Relaxed structures: Fm-3m TaC(100) on Pm-3m CoGa(110)

9 cells of TaC(100) on 8 of CoGa(110), with [02-1] along [1-11]; the film is strained by +3.9% and −2.0% in the plane and −0.1% along its normal. The learned potential PET-MAD placed the film on the substrate, for up to three pairs of terminations. DFT then relaxed up to 6 Å on each side of the interface, with the rest of the substrate held and the rest of the film rigid, and the same atoms of each slab alone.

The interface (54 C, 48 Co, 48 Ga and 54 Ta atoms), relaxed in r2SCAN+rVV10:
204
Lattice="5.6716 8.0208 0 -5.6716 8.0208 0 0 0 38.4" pbc="T T F"
Ga -1.42 4.011 7.401
Ga 1.416 4.011 7.401
Ga -4.256 8.021 7.401
Ga -1.42 8.021 7.401
Ga 1.416 8.021 7.401
Ga 4.251 8.021 7.401
Ga -1.42 12.032 7.401
Ga 1.416 12.032 7.401
Co -0.001 2.005 7.687
Co -2.837 6.016 7.687
Co -0.001 6.016 7.687
Co 2.835 6.016 7.687
Co -2.837 10.026 7.687
Co -0.001 10.026 7.687
Co 2.835 10.026 7.687
Co -0.001 14.036 7.687
Ga 1.417 2.003 9.575
Co -0.001 4.008 9.61
Co 2.835 4.008 9.61
Ga -1.419 6.014 9.575
Ga 1.417 6.014 9.575
Ga 4.253 6.014 9.575
Co -2.837 8.018 9.61
Co -0.001 8.018 9.61
Co 2.835 8.018 9.61
Co 5.671 8.018 9.61
Ga -1.419 10.024 9.575
Ga 1.417 10.024 9.575
Ga 4.253 10.024 9.575
Co -0.001 12.028 9.61
Co 2.835 12.028 9.61
Ga 1.417 14.035 9.575
Co 0.001 2.005 11.59
Ga -1.418 4.01 11.568
Ga 1.417 4.01 11.568
Co -2.835 6.015 11.59
Co 0.001 6.015 11.59
Co 2.836 6.015 11.59
Ga -4.254 8.021 11.568
Ga -1.418 8.021 11.568
Ga 1.418 8.021 11.568
Ga 4.253 8.021 11.568
Co -2.835 10.025 11.59
Co 0.001 10.025 11.59
Co 2.836 10.025 11.59
Ga -1.418 12.031 11.568
Ga 1.418 12.031 11.568
Co 0.001 14.036 11.59
Ga 4.254 6.015 13.543
Ga -1.4 2.006 13.562
Ga 1.419 2.005 13.612
Co -2.812 4.009 13.602
Co -0.003 4.009 13.62
Co 2.806 4.002 13.58
Ga -4.218 6.018 13.586
Ga -1.418 6.015 13.604
Ga 1.382 6.013 13.586
Co -5.642 8.029 13.579
Co -2.833 8.022 13.62
Co -0.023 8.021 13.604
Co 2.823 8.004 13.564
Ga -1.436 10.025 13.563
Ga 1.418 10.026 13.568
Co 0.013 12.048 13.565
Co 2.833 5.999 15.494
Ga 4.303 8.027 15.534
Co -0.049 10.028 15.498
Co 2.885 10.024 15.496
Ga -1.468 12.025 15.537
Co 0.005 14.054 15.495
Co -0.028 2.034 15.616
Co -2.776 6.039 15.635
Co -0.059 5.994 15.637
Ga 1.367 8.015 15.595
Co -2.808 9.998 15.619
Ga 1.47 12.038 15.595
Ga 1.413 3.998 15.67
Ga -4.247 8.035 15.671
Ga -1.434 4.016 15.761
Ga -1.403 8.017 15.762
Co 2.938 8.016 17.376
Ga 1.418 10.026 17.358
Co -0.099 12.037 17.375
Ga 1.532 5.97 17.469
Ga -1.415 14.037 17.537
Ga 1.308 14.084 17.47
Ga 1.413 2.011 17.55
Co 5.587 8.027 17.724
Ga -1.291 9.958 17.712
Ga 4.13 10.095 17.708
Co -2.75 12.03 17.739
Co 0.12 3.949 17.921
Ga -1.418 6.023 17.875
Co -2.967 8.099 17.938
Co 0.487 7.946 18.134
Co 2.358 12.104 18.131
C 2.981 5.087 19.784
C -0.141 14.946 19.785
C 0.458 3.372 19.865
Ta 3.378 7.394 19.945
C 1.054 7.798 19.924
C -3.289 8.639 19.878
C 1.787 12.235 19.923
Ta -0.538 12.639 19.941
C -1.416 6.007 20.05
C 3.629 9.585 19.968
Ta 1.423 10.017 20.044
C -0.788 10.448 19.972
Ta 0.161 1.166 20.051
Ta -1.675 3.735 20.084
Ta 0.791 5.569 20.056
Ta -3.622 6.442 20.058
Ta -1.154 8.278 20.083
Ta -2.992 10.843 20.051
C 3.313 7.348 22.12
Ta 1.121 7.777 22.149
Ta 1.719 12.257 22.15
C -0.473 12.685 22.119
C 0.163 1.1 22.171
Ta 0.499 3.353 22.189
C -1.729 3.775 22.215
Ta 3.009 5.136 22.155
C 0.8 5.566 22.178
Ta -1.415 6.006 22.203
C -3.63 6.446 22.18
C -1.101 8.237 22.216
Ta -3.329 8.658 22.19
Ta 3.633 9.559 22.21
C 1.421 10.017 22.171
Ta -0.792 10.474 22.21
C -2.993 10.911 22.172
Ta -0.169 14.897 22.157
Ta 0.156 1.112 24.372
C 0.475 3.337 24.395
Ta -1.732 3.771 24.401
C 3 5.116 24.384
Ta 0.806 5.555 24.386
C -1.415 6.006 24.417
Ta -3.637 6.457 24.387
Ta 3.326 7.347 24.368
C 1.108 7.788 24.386
Ta -1.097 8.242 24.402
C -3.306 8.675 24.395
C 3.627 9.573 24.413
Ta 1.421 10.017 24.392
C -0.785 10.46 24.413
Ta -2.988 10.901 24.372
C 1.733 12.245 24.386
Ta -0.485 12.685 24.369
C -0.159 14.916 24.384
C 0.16 1.105 26.608
Ta 0.475 3.333 26.608
C -1.73 3.778 26.608
Ta 2.996 5.115 26.608
C 0.79 5.561 26.608
Ta -1.415 6.006 26.608
C -3.621 6.452 26.608
C 3.311 7.343 26.608
Ta 1.105 7.788 26.608
C -1.1 8.234 26.608
Ta -3.306 8.68 26.608
Ta 3.626 9.571 26.608
C 1.421 10.017 26.608
Ta -0.785 10.462 26.608
C -2.991 10.908 26.608
Ta 1.736 12.245 26.608
C -0.47 12.69 26.608
Ta -0.155 14.918 26.608
Ta 0.16 1.103 28.775
C 0.474 3.332 28.85
Ta -1.731 3.777 28.775
C 2.995 5.115 28.85
Ta 0.79 5.559 28.775
C -1.417 6.006 28.85
Ta -3.621 6.451 28.775
Ta 3.311 7.342 28.775
C 1.104 7.788 28.85
Ta -1.101 8.233 28.775
C -3.307 8.679 28.85
C 3.625 9.571 28.85
Ta 1.42 10.015 28.775
C -0.787 10.462 28.85
Ta -2.991 10.907 28.775
C 1.734 12.244 28.85
Ta -0.47 12.689 28.775
C -0.156 14.918 28.85
Ta 0.479 3.335 30.903
Ta 2.999 5.117 30.903
Ta -1.412 6.009 30.903
Ta 1.109 7.791 30.903
Ta -3.303 8.682 30.903
Ta 3.629 9.573 30.903
Ta -0.782 10.464 30.903
Ta 1.739 12.247 30.903
Ta -0.152 14.921 30.903
C 0.164 1.105 31.114
C -1.727 3.778 31.114
C 0.794 5.561 31.114
C -3.617 6.452 31.114
C 3.314 7.343 31.114
C -1.097 8.234 31.114
C 1.424 10.017 31.114
C -2.987 10.908 31.114
C -0.467 12.69 31.114

The strained slab of Fm-3m TaC(100) alone (54 C and 54 Ta atoms), relaxed in r2SCAN+rVV10:
108
Lattice="5.6716 8.0208 0 -5.6716 8.0208 0 0 0 25.6" pbc="T T F"
C 0.479 3.33 7.186
C 2.999 5.112 7.186
C -1.412 6.004 7.186
C 1.109 7.786 7.186
C -3.302 8.677 7.186
C 3.629 9.569 7.186
C -0.782 10.46 7.186
C 1.739 12.242 7.186
C -0.152 14.916 7.186
Ta 0.164 1.102 7.384
Ta -1.727 3.776 7.384
Ta 0.794 5.558 7.384
Ta -3.617 6.449 7.384
Ta 3.314 7.341 7.384
Ta -1.097 8.232 7.384
Ta 1.424 10.014 7.384
Ta -2.987 10.905 7.384
Ta -0.466 12.688 7.384
C 0.164 1.102 9.447
C -1.727 3.776 9.447
C 0.794 5.558 9.447
C -3.617 6.449 9.447
C 3.314 7.34 9.447
C -1.097 8.232 9.447
C 1.424 10.014 9.447
C -2.987 10.905 9.447
C -0.467 12.688 9.447
Ta 0.479 3.33 9.507
Ta 2.999 5.113 9.507
Ta -1.412 6.004 9.507
Ta 1.109 7.786 9.507
Ta -3.302 8.677 9.507
Ta 3.629 9.569 9.507
Ta -0.782 10.46 9.507
Ta 1.739 12.242 9.507
Ta -0.152 14.916 9.507
Ta 0.163 1.103 11.659
C 0.478 3.331 11.71
Ta -1.727 3.776 11.659
C 2.999 5.113 11.71
Ta 0.793 5.559 11.659
C -1.412 6.004 11.71
Ta -3.618 6.45 11.659
Ta 3.314 7.341 11.659
C 1.108 7.787 11.71
Ta -1.097 8.232 11.659
C -3.303 8.678 11.71
C 3.629 9.569 11.71
Ta 1.423 10.014 11.659
C -0.782 10.46 11.71
Ta -2.988 10.906 11.659
C 1.739 12.243 11.71
Ta -0.467 12.688 11.659
C -0.152 14.916 11.71
C 0.163 1.102 13.905
Ta 0.478 3.33 13.905
C -1.727 3.776 13.905
Ta 2.999 5.113 13.905
C 0.793 5.558 13.905
Ta -1.412 6.004 13.905
C -3.618 6.45 13.905
C 3.314 7.341 13.905
Ta 1.109 7.786 13.905
C -1.097 8.232 13.905
Ta -3.303 8.678 13.905
Ta 3.629 9.569 13.905
C 1.424 10.014 13.905
Ta -0.782 10.46 13.905
C -2.988 10.905 13.905
Ta 1.739 12.242 13.905
C -0.467 12.688 13.905
Ta -0.152 14.916 13.905
Ta 0.163 1.101 16.072
C 0.477 3.33 16.147
Ta -1.728 3.775 16.072
C 2.998 5.112 16.147
Ta 0.793 5.557 16.072
C -1.414 6.004 16.147
Ta -3.618 6.448 16.072
Ta 3.314 7.34 16.072
C 1.107 7.786 16.147
Ta -1.097 8.231 16.072
C -3.304 8.677 16.147
C 3.628 9.568 16.147
Ta 1.423 10.013 16.072
C -0.784 10.46 16.147
Ta -2.988 10.904 16.072
C 1.737 12.242 16.147
Ta -0.467 12.687 16.072
C -0.153 14.916 16.147
Ta 0.482 3.333 18.2
Ta 3.002 5.115 18.2
Ta -1.409 6.006 18.2
Ta 1.112 7.789 18.2
Ta -3.299 8.68 18.2
Ta 3.632 9.571 18.2
Ta -0.779 10.462 18.2
Ta 1.742 12.245 18.2
Ta -0.148 14.918 18.2
C 0.167 1.102 18.412
C -1.724 3.776 18.412
C 0.797 5.558 18.412
C -3.614 6.45 18.412
C 3.318 7.341 18.412
C -1.094 8.232 18.412
C 1.427 10.014 18.412
C -2.984 10.905 18.412
C -0.463 12.688 18.412
